Relaxed structures from a DFT study of these cases:
- a 2-atom Au cluster on Ta(110)
- a single Au adatom on Ta(110)
- a 3-atom Au cluster on Ta(110)
- a 4-atom Au cluster on Ta(110)
- a 5-atom Au cluster on Ta(110)
- a 6-atom Au cluster on Ta(110)

They can include metastable forms and reference structures, such as a clean host or a free molecule. Learned potentials proposed many of the starting structures, and made any amorphous part.

A slab (Au6Ta96), relaxed in r2SCAN+rVV10 with the first 48 atoms held:
102
Lattice="11.4114 -8.0691 0 7.6076 10.7588 0 0 0 25.5" pbc="T T F"
Ta 7.608 -5.379 2
Ta 10.46 -5.379 2
Ta 3.804 -2.69 2
Ta 6.657 -2.69 2
Ta 9.51 -2.69 2
Ta 12.362 -2.69 2
Ta 0 0 2
Ta 2.853 0 2
Ta 5.706 0 2
Ta 8.559 0 2
Ta 11.411 0 2
Ta 14.264 0 2
Ta 1.902 2.69 2
Ta 4.755 2.69 2
Ta 7.608 2.69 2
Ta 10.46 2.69 2
Ta 13.313 2.69 2
Ta 16.166 2.69 2
Ta 3.804 5.379 2
Ta 6.657 5.379 2
Ta 9.51 5.379 2
Ta 12.362 5.379 2
Ta 5.706 8.069 2
Ta 8.559 8.069 2
Ta 9.51 -6.724 4.329
Ta 5.706 -4.035 4.329
Ta 8.559 -4.035 4.329
Ta 11.411 -4.035 4.329
Ta 1.902 -1.345 4.329
Ta 4.755 -1.345 4.329
Ta 7.608 -1.345 4.329
Ta 10.46 -1.345 4.329
Ta 13.313 -1.345 4.329
Ta 0.951 1.345 4.329
Ta 3.804 1.345 4.329
Ta 6.657 1.345 4.329
Ta 9.51 1.345 4.329
Ta 12.362 1.345 4.329
Ta 15.215 1.345 4.329
Ta 2.853 4.035 4.329
Ta 5.706 4.035 4.329
Ta 8.559 4.035 4.329
Ta 11.411 4.035 4.329
Ta 14.264 4.035 4.329
Ta 4.755 6.724 4.329
Ta 7.608 6.724 4.329
Ta 10.46 6.724 4.329
Ta 6.657 9.414 4.329
Ta 11.415 -8.059 6.633
Ta 10.468 -5.36 6.614
Ta 6.66 -2.676 6.622
Ta 9.522 -2.665 6.589
Ta 12.371 -2.695 6.609
Ta 2.845 -0.01 6.649
Ta 5.7 0 6.634
Ta 8.55 0.009 6.622
Ta 11.402 -0.018 6.597
Ta 14.262 -0.014 6.636
Ta 1.904 2.683 6.635
Ta 4.757 2.684 6.628
Ta 7.609 2.698 6.642
Ta 10.453 2.681 6.623
Ta 3.799 5.358 6.604
Ta 7.613 -5.372 6.662
Ta 13.309 2.677 6.662
Ta 16.161 2.686 6.709
Ta 6.665 5.391 6.67
Ta 9.513 5.386 6.67
Ta 12.361 5.378 6.7
Ta 5.712 8.078 6.697
Ta 8.556 8.068 6.667
Ta 11.402 8.06 6.67
Ta 9.551 -6.605 8.93
Ta 5.773 -3.952 8.933
Ta 11.445 -4.022 8.862
Ta 8.632 -3.921 8.869
Ta 13.306 -1.386 8.877
Ta 4.74 -1.327 8.89
Ta 7.59 -1.31 8.873
Ta 10.459 -1.346 8.858
Ta 12.304 1.246 8.877
Ta 0.96 1.342 8.881
Ta 3.808 1.344 8.867
Ta 6.651 1.347 8.872
Ta 9.477 1.345 8.869
Ta 11.368 3.939 8.942
Ta 2.864 4.027 8.869
Ta 5.712 3.997 8.877
Ta 8.548 4.049 8.903
Ta 14.292 4.004 8.932
Ta 4.708 6.623 8.886
Ta 9.502 9.399 8.902
Ta 15.162 1.254 8.966
Ta 18.066 1.481 8.964
Ta 10.482 6.686 8.974
Ta 7.604 6.77 8.954
Au 5.824 7.926 10.943
Au 7.572 -5.191 10.965
Au 13.109 2.673 10.98
Au 16.253 2.679 11.029
Au 12.142 5.545 10.991
Au 14.603 3.795 12.945

A slab (Au6Ta96), relaxed in RPBE with the first 48 atoms held:
102
Lattice="11.5673 -8.1793 0 7.7115 10.9058 0 0 0 25.8483" pbc="T T F"
Ta 7.712 -5.453 2.027
Ta 10.603 -5.452 2.027
Ta 3.856 -2.727 2.027
Ta 6.748 -2.727 2.027
Ta 9.64 -2.727 2.027
Ta 12.531 -2.727 2.027
Ta 0 0 2.027
Ta 2.892 0 2.027
Ta 5.784 0 2.027
Ta 8.676 0 2.027
Ta 11.567 0 2.027
Ta 14.459 0 2.027
Ta 1.928 2.727 2.027
Ta 4.82 2.727 2.027
Ta 7.712 2.727 2.027
Ta 10.603 2.727 2.027
Ta 13.495 2.727 2.027
Ta 16.387 2.727 2.027
Ta 3.856 5.452 2.027
Ta 6.748 5.452 2.027
Ta 9.64 5.452 2.027
Ta 12.531 5.452 2.027
Ta 5.784 8.179 2.027
Ta 8.676 8.179 2.027
Ta 9.64 -6.816 4.388
Ta 5.784 -4.09 4.388
Ta 8.676 -4.09 4.388
Ta 11.567 -4.09 4.388
Ta 1.928 -1.363 4.388
Ta 4.82 -1.363 4.388
Ta 7.712 -1.363 4.388
Ta 10.603 -1.363 4.388
Ta 13.495 -1.363 4.388
Ta 0.964 1.363 4.388
Ta 3.856 1.363 4.388
Ta 6.748 1.363 4.388
Ta 9.64 1.363 4.388
Ta 12.531 1.363 4.388
Ta 15.423 1.363 4.388
Ta 2.892 4.09 4.388
Ta 5.784 4.09 4.388
Ta 8.676 4.09 4.388
Ta 11.567 4.09 4.388
Ta 14.459 4.09 4.388
Ta 4.82 6.816 4.388
Ta 7.712 6.816 4.388
Ta 10.603 6.816 4.388
Ta 6.748 9.542 4.388
Ta 7.741 -5.436 6.707
Ta 10.633 -5.429 6.704
Ta 6.748 -2.723 6.724
Ta 9.643 -2.715 6.724
Ta 12.539 -2.722 6.742
Ta 2.862 -0.017 6.707
Ta 5.754 -0.009 6.705
Ta 8.646 -0.007 6.705
Ta 11.542 -0.017 6.713
Ta 14.438 -0.019 6.716
Ta 17.344 -0.005 6.742
Ta 19.249 2.702 6.703
Ta 3.878 5.472 6.716
Ta 6.773 5.47 6.713
Ta 9.669 5.46 6.705
Ta 12.561 5.462 6.705
Ta 8.672 8.168 6.724
Ta 11.567 8.176 6.724
Ta 1.942 2.735 6.77
Ta 4.82 2.736 6.791
Ta 7.708 2.731 6.803
Ta 10.606 2.722 6.803
Ta 13.495 2.717 6.791
Ta 16.372 2.718 6.771
Ta 9.702 -6.726 9.008
Ta 8.69 -4.065 8.984
Ta 11.599 -4.101 9.03
Ta 4.813 -1.352 8.98
Ta 10.594 -1.365 8.994
Ta 13.489 -1.361 9.007
Ta 7.703 -1.348 8.983
Ta 0.9 1.273 9.007
Ta 3.727 1.294 9.049
Ta 15.314 1.29 9.05
Ta 18.284 1.374 9.03
Ta 3 4.163 9.05
Ta 14.587 4.159 9.048
Ta 4.827 6.814 9.007
Ta 7.721 6.819 8.994
Ta 10.613 6.801 8.982
Ta 13.503 6.805 8.98
Ta 9.626 9.518 8.984
Ta 6.592 1.287 9.063
Ta 9.488 1.285 9.059
Ta 12.399 1.286 9.058
Ta 5.915 4.167 9.058
Ta 8.826 4.168 9.058
Ta 11.722 4.166 9.064
Au 13.32 -5.34 11.095
Au 16.567 2.608 11.095
Au 7.704 2.736 11.15
Au 10.611 2.716 11.15
Au 13.539 2.683 11.146
Au 4.775 2.772 11.146

A slab (Au6Ta96), relaxed in PBEsol with the first 48 atoms held:
102
Lattice="11.3674 -8.038 0 7.5783 10.7173 0 0 0 25.4016" pbc="T T F"
Ta 7.579 -5.358 1.992
Ta 10.42 -5.358 1.992
Ta 3.789 -2.68 1.992
Ta 6.631 -2.68 1.992
Ta 9.473 -2.68 1.992
Ta 12.314 -2.68 1.992
Ta 0 0 1.992
Ta 2.842 0 1.992
Ta 5.684 0 1.992
Ta 8.526 0 1.992
Ta 11.367 0 1.992
Ta 14.209 0 1.992
Ta 1.895 2.68 1.992
Ta 4.737 2.68 1.992
Ta 7.579 2.68 1.992
Ta 10.42 2.68 1.992
Ta 13.262 2.68 1.992
Ta 16.104 2.68 1.992
Ta 3.789 5.358 1.992
Ta 6.631 5.358 1.992
Ta 9.473 5.358 1.992
Ta 12.314 5.358 1.992
Ta 5.684 8.038 1.992
Ta 8.526 8.038 1.992
Ta 9.473 -6.698 4.312
Ta 5.684 -4.019 4.312
Ta 8.526 -4.019 4.312
Ta 11.367 -4.019 4.312
Ta 1.895 -1.34 4.312
Ta 4.737 -1.34 4.312
Ta 7.579 -1.34 4.312
Ta 10.42 -1.34 4.312
Ta 13.262 -1.34 4.312
Ta 0.947 1.34 4.312
Ta 3.789 1.34 4.312
Ta 6.631 1.34 4.312
Ta 9.473 1.34 4.312
Ta 12.314 1.34 4.312
Ta 15.156 1.34 4.312
Ta 2.842 4.019 4.312
Ta 5.684 4.019 4.312
Ta 8.526 4.019 4.312
Ta 11.367 4.019 4.312
Ta 14.209 4.019 4.312
Ta 4.737 6.698 4.312
Ta 7.579 6.698 4.312
Ta 10.42 6.698 4.312
Ta 6.631 9.378 4.312
Ta 7.606 -5.341 6.589
Ta 10.453 -5.334 6.583
Ta 6.633 -2.677 6.606
Ta 9.479 -2.672 6.606
Ta 12.325 -2.677 6.624
Ta 2.814 -0.018 6.589
Ta 5.656 -0.013 6.586
Ta 8.497 -0.012 6.586
Ta 11.34 -0.021 6.595
Ta 14.184 -0.021 6.595
Ta 17.041 -0.002 6.624
Ta 18.913 2.654 6.582
Ta 3.814 5.38 6.595
Ta 6.659 5.38 6.595
Ta 9.502 5.371 6.586
Ta 12.343 5.371 6.586
Ta 8.519 8.031 6.606
Ta 11.366 8.036 6.606
Ta 1.913 2.687 6.651
Ta 4.74 2.688 6.672
Ta 7.577 2.684 6.684
Ta 10.422 2.675 6.684
Ta 13.258 2.671 6.672
Ta 16.086 2.672 6.651
Ta 9.545 -6.599 8.849
Ta 5.69 -4.021 8.838
Ta 8.546 -3.995 8.84
Ta 4.73 -1.337 8.838
Ta 7.572 -1.338 8.84
Ta 0.875 1.241 8.849
Ta 10.426 6.697 8.84
Ta 9.452 9.354 8.84
Ta 11.422 -4.041 8.892
Ta 10.413 -1.356 8.854
Ta 13.253 -1.344 8.867
Ta 9.313 1.25 8.906
Ta 3.659 1.26 8.903
Ta 6.473 1.252 8.912
Ta 12.166 1.254 8.907
Ta 15.03 1.257 8.894
Ta 17.943 1.362 8.892
Ta 2.968 4.102 8.894
Ta 5.832 4.105 8.907
Ta 8.686 4.109 8.906
Ta 11.526 4.106 8.912
Ta 14.339 4.098 8.903
Ta 4.746 6.703 8.867
Ta 7.586 6.715 8.854
Au 13.24 -5.356 10.864
Au 4.765 2.686 10.928
Au 7.592 2.678 10.921
Au 10.407 2.68 10.922
Au 13.234 2.674 10.928
Au 16.126 2.677 10.864

A slab (Au6Ta96), relaxed in RPBE with the first 48 atoms held:
102
Lattice="11.5673 -8.1793 0 7.7115 10.9058 0 0 0 25.8483" pbc="T T F"
Ta 7.712 -5.453 2.027
Ta 10.603 -5.452 2.027
Ta 3.856 -2.727 2.027
Ta 6.748 -2.727 2.027
Ta 9.64 -2.727 2.027
Ta 12.531 -2.727 2.027
Ta 0 0 2.027
Ta 2.892 0 2.027
Ta 5.784 0 2.027
Ta 8.676 0 2.027
Ta 11.567 0 2.027
Ta 14.459 0 2.027
Ta 1.928 2.727 2.027
Ta 4.82 2.727 2.027
Ta 7.712 2.727 2.027
Ta 10.603 2.727 2.027
Ta 13.495 2.727 2.027
Ta 16.387 2.727 2.027
Ta 3.856 5.452 2.027
Ta 6.748 5.452 2.027
Ta 9.64 5.452 2.027
Ta 12.531 5.452 2.027
Ta 5.784 8.179 2.027
Ta 8.676 8.179 2.027
Ta 9.64 -6.816 4.388
Ta 5.784 -4.09 4.388
Ta 8.676 -4.09 4.388
Ta 11.567 -4.09 4.388
Ta 1.928 -1.363 4.388
Ta 4.82 -1.363 4.388
Ta 7.712 -1.363 4.388
Ta 10.603 -1.363 4.388
Ta 13.495 -1.363 4.388
Ta 0.964 1.363 4.388
Ta 3.856 1.363 4.388
Ta 6.748 1.363 4.388
Ta 9.64 1.363 4.388
Ta 12.531 1.363 4.388
Ta 15.423 1.363 4.388
Ta 2.892 4.09 4.388
Ta 5.784 4.09 4.388
Ta 8.676 4.09 4.388
Ta 11.567 4.09 4.388
Ta 14.459 4.09 4.388
Ta 4.82 6.816 4.388
Ta 7.712 6.816 4.388
Ta 10.603 6.816 4.388
Ta 6.748 9.542 4.388
Ta 11.566 -8.17 6.727
Ta 10.609 -5.433 6.705
Ta 6.75 -2.72 6.718
Ta 9.648 -2.705 6.686
Ta 12.537 -2.729 6.703
Ta 2.885 -0.007 6.737
Ta 5.781 -0.002 6.726
Ta 8.669 0.007 6.716
Ta 11.56 -0.013 6.694
Ta 14.456 -0.013 6.729
Ta 1.93 2.722 6.725
Ta 4.822 2.72 6.719
Ta 7.715 2.732 6.733
Ta 10.603 2.722 6.72
Ta 3.85 5.434 6.696
Ta 7.717 -5.447 6.755
Ta 13.493 2.716 6.757
Ta 16.381 2.722 6.8
Ta 6.753 5.459 6.754
Ta 9.639 5.458 6.753
Ta 12.532 5.451 6.791
Ta 5.787 8.186 6.785
Ta 8.675 8.179 6.753
Ta 11.559 8.176 6.753
Ta 9.69 -6.71 9.04
Ta 11.592 -4.074 8.969
Ta 8.731 -3.994 8.998
Ta 10.596 -1.362 8.965
Ta 13.484 -1.396 8.982
Ta 4.809 -1.347 8.996
Ta 7.696 -1.339 8.982
Ta 12.484 1.288 9.006
Ta 0.973 1.362 8.986
Ta 3.861 1.363 8.978
Ta 6.745 1.362 8.981
Ta 9.618 1.365 8.978
Ta 2.905 4.087 8.978
Ta 5.79 4.051 8.987
Ta 8.668 4.099 9.008
Ta 4.773 6.723 9.005
Ta 7.711 6.844 9.048
Ta 9.629 9.54 9.006
Ta 5.843 -4.033 9.06
Ta 15.376 1.272 9.078
Ta 18.306 1.475 9.082
Ta 11.547 4.011 9.068
Ta 14.502 4.054 9.055
Ta 10.596 6.806 9.052
Au 6.023 7.928 11.129
Au 7.608 -5.256 11.156
Au 16.53 2.685 11.185
Au 13.276 2.771 11.17
Au 12.12 5.752 11.172
Au 14.933 3.764 13.213

A slab (Au6Ta96), relaxed in PBEsol with the first 48 atoms held:
102
Lattice="11.3674 -8.038 0 7.5783 10.7173 0 0 0 25.4016" pbc="T T F"
Ta 7.579 -5.358 1.992
Ta 10.42 -5.358 1.992
Ta 3.789 -2.68 1.992
Ta 6.631 -2.68 1.992
Ta 9.473 -2.68 1.992
Ta 12.314 -2.68 1.992
Ta 0 0 1.992
Ta 2.842 0 1.992
Ta 5.684 0 1.992
Ta 8.526 0 1.992
Ta 11.367 0 1.992
Ta 14.209 0 1.992
Ta 1.895 2.68 1.992
Ta 4.737 2.68 1.992
Ta 7.579 2.68 1.992
Ta 10.42 2.68 1.992
Ta 13.262 2.68 1.992
Ta 16.104 2.68 1.992
Ta 3.789 5.358 1.992
Ta 6.631 5.358 1.992
Ta 9.473 5.358 1.992
Ta 12.314 5.358 1.992
Ta 5.684 8.038 1.992
Ta 8.526 8.038 1.992
Ta 9.473 -6.698 4.312
Ta 5.684 -4.019 4.312
Ta 8.526 -4.019 4.312
Ta 11.367 -4.019 4.312
Ta 1.895 -1.34 4.312
Ta 4.737 -1.34 4.312
Ta 7.579 -1.34 4.312
Ta 10.42 -1.34 4.312
Ta 13.262 -1.34 4.312
Ta 0.947 1.34 4.312
Ta 3.789 1.34 4.312
Ta 6.631 1.34 4.312
Ta 9.473 1.34 4.312
Ta 12.314 1.34 4.312
Ta 15.156 1.34 4.312
Ta 2.842 4.019 4.312
Ta 5.684 4.019 4.312
Ta 8.526 4.019 4.312
Ta 11.367 4.019 4.312
Ta 14.209 4.019 4.312
Ta 4.737 6.698 4.312
Ta 7.579 6.698 4.312
Ta 10.42 6.698 4.312
Ta 6.631 9.378 4.312
Ta 11.37 -8.031 6.606
Ta 7.583 -5.354 6.635
Ta 10.427 -5.341 6.586
Ta 6.633 -2.667 6.592
Ta 9.486 -2.653 6.558
Ta 12.325 -2.685 6.579
Ta 2.834 -0.013 6.621
Ta 5.677 -0.002 6.605
Ta 8.515 0.01 6.593
Ta 11.358 -0.019 6.566
Ta 14.208 -0.011 6.608
Ta 1.897 2.671 6.605
Ta 4.739 2.673 6.6
Ta 7.58 2.691 6.613
Ta 10.412 2.674 6.594
Ta 13.259 2.668 6.637
Ta 3.786 5.339 6.576
Ta 6.642 5.374 6.643
Ta 9.477 5.369 6.645
Ta 8.523 8.035 6.643
Ta 11.356 8.024 6.645
Ta 16.099 2.675 6.686
Ta 12.313 5.356 6.675
Ta 5.692 8.049 6.674
Ta 11.401 -4.005 8.818
Ta 8.597 -3.91 8.818
Ta 13.259 -1.377 8.827
Ta 4.721 -1.328 8.849
Ta 7.558 -1.307 8.827
Ta 10.418 -1.337 8.813
Ta 12.257 1.244 8.829
Ta 0.956 1.335 8.837
Ta 3.793 1.333 8.827
Ta 6.623 1.344 8.828
Ta 9.44 1.346 8.823
Ta 2.857 4.007 8.824
Ta 5.694 3.987 8.837
Ta 9.513 -6.579 8.902
Ta 5.747 -3.939 8.899
Ta 15.103 1.246 8.943
Ta 17.997 1.477 8.932
Ta 11.321 3.928 8.908
Ta 8.515 4.042 8.862
Ta 14.239 3.988 8.905
Ta 4.697 6.595 8.853
Ta 7.571 6.748 8.925
Ta 9.467 9.354 8.859
Ta 10.453 6.65 8.953
Au 7.564 -5.159 10.918
Au 13.055 2.641 10.934
Au 5.748 7.94 10.906
Au 16.147 2.693 10.997
Au 12.161 5.476 10.962
Au 14.478 3.834 12.887
